Relaxed structures: Pm-3m RuAl(100) on Pmn21 AgCu2PS4(010)

10 cells of RuAl(100) on 2 of AgCu2PS4(010), with [010] along [001]; the film is strained by +3.2% and +1.8% in the plane and −1.9% along its normal. The learned potential PET-MAD placed the film on the substrate, for up to three pairs of terminations. DFT then relaxed up to 6 Å on each side of the interface, with the rest of the substrate held and the rest of the film rigid, and the same atoms of each slab alone.

The interface (12 Ag, 40 Al, 24 Cu, 12 P, 40 Ru and 48 S atoms), relaxed in r2SCAN+rVV10:
176
Lattice="6.148 0 0 0 15.1626 0 0 0 43.2" pbc="T T F"
S 5.334 2.127 7.322
S 5.335 5.477 7.334
S 5.334 9.708 7.322
S 5.335 13.058 7.334
S 2.015 3.796 7.83
S 2.015 11.377 7.83
Cu 3.264 1.991 8.121
Cu 3.262 5.6 8.125
Cu 3.264 9.573 8.121
Cu 3.262 13.181 8.125
P 6.096 3.799 8.229
P 6.096 11.38 8.229
Ag 6.083 0.015 8.562
Ag 6.083 7.596 8.562
S 2.463 0.005 8.745
S 2.463 7.587 8.745
Ag 3.074 3.795 10.298
S 5.619 3.792 10.29
Ag 3.074 11.376 10.298
S 5.619 11.373 10.29
P 3.051 0.003 10.74
P 3.051 7.584 10.74
S 5.112 -0.001 10.934
S 5.112 7.581 10.934
Cu 0.013 1.934 11.463
Cu 0.007 5.644 11.468
Cu 0.013 9.515 11.463
Cu 0.007 13.225 11.468
S 2.279 1.702 11.637
S 2.275 5.887 11.637
S 2.279 9.283 11.637
S 2.275 13.468 11.637
S 5.362 2.115 13.629
S 5.362 5.466 13.629
S 5.362 9.696 13.629
S 5.362 13.048 13.629
Cu 3.105 1.875 13.773
Cu 3.105 5.706 13.773
Cu 3.105 9.456 13.773
Cu 3.105 13.288 13.773
S 2.034 3.791 14.366
S 2.034 11.372 14.366
P 6.124 3.791 14.574
P 6.124 11.372 14.574
Ag 0.013 0 14.819
Ag 0.013 7.581 14.819
S 2.511 0 14.921
S 2.511 7.581 14.921
S 5.585 3.791 16.575
S 5.585 11.372 16.575
Ag 3.087 3.791 16.676
Ag 3.087 11.372 16.676
P 3.05 0 16.922
P 3.05 7.581 16.922
S 5.108 0 17.129
S 5.108 7.581 17.129
Cu 0.031 1.916 17.723
Cu 0.031 5.666 17.723
Cu 0.031 9.497 17.723
Cu 0.031 13.247 17.723
S 2.288 1.676 17.867
S 2.288 5.906 17.867
S 2.288 9.257 17.867
S 2.288 13.487 17.867
Cu 3.274 9.938 19.71
S 5.395 2.077 19.908
S 5.389 5.59 19.863
S 5.453 9.634 19.909
S 5.376 13.146 19.856
Cu 3.114 1.714 20.05
Cu 3.091 13.361 20.02
S 2.039 3.816 20.186
Cu 3.165 5.696 20.647
P 0.015 3.836 20.659
P 6.069 11.417 20.728
S 2.04 11.443 20.765
S 2.291 15.133 21.302
Ag 0.735 6.98 21.433
Ag 5.996 15.13 22.039
S 3.173 7.378 22.138
Ag 3.188 3.299 22.276
S 5.202 11.548 22.634
S 5.697 4.009 22.675
P 3.645 15.108 22.92
Ag 2.317 11.255 23.21
S 0.201 7.862 23.883
Cu 6.135 9.985 23.891
S 3.185 1.617 24.172
Cu 0.034 5.681 24.176
P 3.192 6.787 24.173
S 3.177 13.488 24.222
S 3.064 4.701 24.394
Cu 0.14 12.34 24.396
Cu 0.196 3.049 24.492
S 0.124 0.067 24.841
S 3.152 9.518 24.894
Ru 4.747 7.666 25.6
Ru 1.693 7.677 25.67
Ru 1.612 1.526 25.907
Ru 4.758 1.549 25.898
Ru 1.606 10.761 25.914
Ru 4.684 10.767 25.946
Ru 1.588 13.739 25.904
Ru 4.762 13.73 25.922
Ru 1.536 4.638 26.04
Ru 4.741 4.605 25.987
Al 3.185 6.218 27.339
Al 3.188 0.086 27.386
Al 0.08 3.048 27.409
Al 3.169 3.096 27.405
Al 0.064 6.251 27.352
Al 3.16 9.208 27.435
Al 0.087 9.261 27.353
Al 3.153 12.226 27.428
Al 0.095 0.093 27.516
Al 0.098 12.278 27.453
Ru 1.625 7.7 28.748
Ru 1.651 1.616 28.831
Ru 4.687 1.613 28.84
Ru 1.644 4.675 28.786
Ru 4.675 4.67 28.784
Ru 4.704 7.708 28.752
Ru 1.618 10.723 28.836
Ru 4.7 10.727 28.825
Ru 1.653 13.763 28.837
Ru 4.683 13.76 28.846
Al 0.095 0.112 30.299
Al 3.163 0.113 30.306
Al 0.092 3.163 30.267
Al 3.161 3.161 30.286
Al 0.089 6.186 30.258
Al 3.166 6.2 30.261
Al 0.088 9.189 30.269
Al 3.163 9.192 30.276
Al 0.091 12.245 30.291
Al 3.162 12.232 30.295
Ru 1.627 1.63 31.731
Ru 4.701 1.63 31.731
Ru 1.627 4.663 31.731
Ru 4.701 4.663 31.731
Ru 1.627 7.695 31.731
Ru 4.701 7.695 31.731
Ru 1.627 10.728 31.731
Ru 4.701 10.728 31.731
Ru 1.627 13.76 31.731
Ru 4.701 13.76 31.731
Al 0.091 0.114 33.141
Al 3.165 0.114 33.141
Al 0.091 3.146 33.141
Al 3.165 3.146 33.141
Al 0.091 6.179 33.141
Al 3.165 6.179 33.141
Al 0.091 9.212 33.141
Al 3.165 9.212 33.141
Al 0.091 12.244 33.141
Al 3.165 12.244 33.141
Ru 1.626 1.628 34.708
Ru 4.7 1.628 34.708
Ru 1.626 4.661 34.708
Ru 4.7 4.661 34.708
Ru 1.626 7.693 34.708
Ru 4.7 7.693 34.708
Ru 1.626 10.726 34.708
Ru 4.7 10.726 34.708
Ru 1.626 13.758 34.708
Ru 4.7 13.758 34.708
Al 0.089 0.115 35.908
Al 3.163 0.115 35.908
Al 0.089 3.148 35.908
Al 3.163 3.148 35.908
Al 0.089 6.18 35.908
Al 3.163 6.18 35.908
Al 0.089 9.213 35.908
Al 3.163 9.213 35.908
Al 0.089 12.245 35.908
Al 3.163 12.245 35.908

The strained slab of Pm-3m RuAl(100) alone (40 Al and 40 Ru atoms), relaxed in r2SCAN+rVV10:
80
Lattice="6.148 0 0 0 15.1626 0 0 0 23.04" pbc="T T F"
Ru 4.465 1.342 6.549
Ru 1.905 1.775 6.627
Ru 1.356 4.29 6.566
Ru 5.016 4.937 6.588
Ru 4.393 7.395 6.581
Ru 1.933 8.046 6.575
Ru 1.336 10.534 6.596
Ru 4.976 11.171 6.554
Ru 1.881 13.932 6.556
Ru 4.43 13.704 6.656
Al 0.129 0.127 7.969
Al 6.106 2.98 8.004
Al 3.317 3.219 8.019
Al 3.026 6.041 8.012
Al 0.24 6.31 8.008
Al 6.098 9.135 7.999
Al 3.302 9.393 8.011
Al 3.027 12.191 8.042
Al 0.226 12.432 8.027
Al 3.13 0.131 8.184
Ru 1.635 1.682 9.434
Ru 1.585 4.606 9.386
Ru 4.755 4.721 9.393
Ru 4.656 7.662 9.381
Ru 1.678 7.771 9.384
Ru 1.579 10.701 9.411
Ru 4.748 10.816 9.39
Ru 4.693 13.759 9.427
Ru 4.705 1.606 9.455
Ru 1.625 13.802 9.477
Al 0.091 0.133 10.904
Al 3.168 0.133 10.936
Al 0.073 3.162 10.915
Al 3.191 3.187 10.891
Al 0.123 6.219 10.885
Al 3.139 6.172 10.886
Al 0.06 9.203 10.889
Al 3.198 9.252 10.891
Al 3.153 12.238 10.896
Al 0.102 12.262 10.919
Ru 1.63 1.647 12.332
Ru 4.704 1.647 12.332
Ru 1.63 4.68 12.332
Ru 4.704 4.68 12.332
Ru 1.63 7.712 12.332
Ru 4.704 7.712 12.332
Ru 1.63 10.745 12.332
Ru 4.704 10.745 12.332
Ru 1.63 13.777 12.332
Ru 4.704 13.777 12.332
Al 0.094 0.131 13.742
Al 3.168 0.131 13.742
Al 0.094 3.164 13.742
Al 3.168 3.164 13.742
Al 0.094 6.196 13.742
Al 3.168 6.196 13.742
Al 0.094 9.229 13.742
Al 3.168 9.229 13.742
Al 0.094 12.261 13.742
Al 3.168 12.261 13.742
Ru 1.63 1.646 15.309
Ru 4.704 1.646 15.309
Ru 1.63 4.678 15.309
Ru 4.704 4.678 15.309
Ru 1.63 7.711 15.309
Ru 4.704 7.711 15.309
Ru 1.63 10.743 15.309
Ru 4.704 10.743 15.309
Ru 1.63 13.776 15.309
Ru 4.704 13.776 15.309
Al 0.093 0.132 16.509
Al 3.167 0.132 16.509
Al 0.093 3.165 16.509
Al 3.167 3.165 16.509
Al 0.093 6.198 16.509
Al 3.167 6.198 16.509
Al 0.093 9.23 16.509
Al 3.167 9.23 16.509
Al 0.093 12.263 16.509
Al 3.167 12.263 16.509
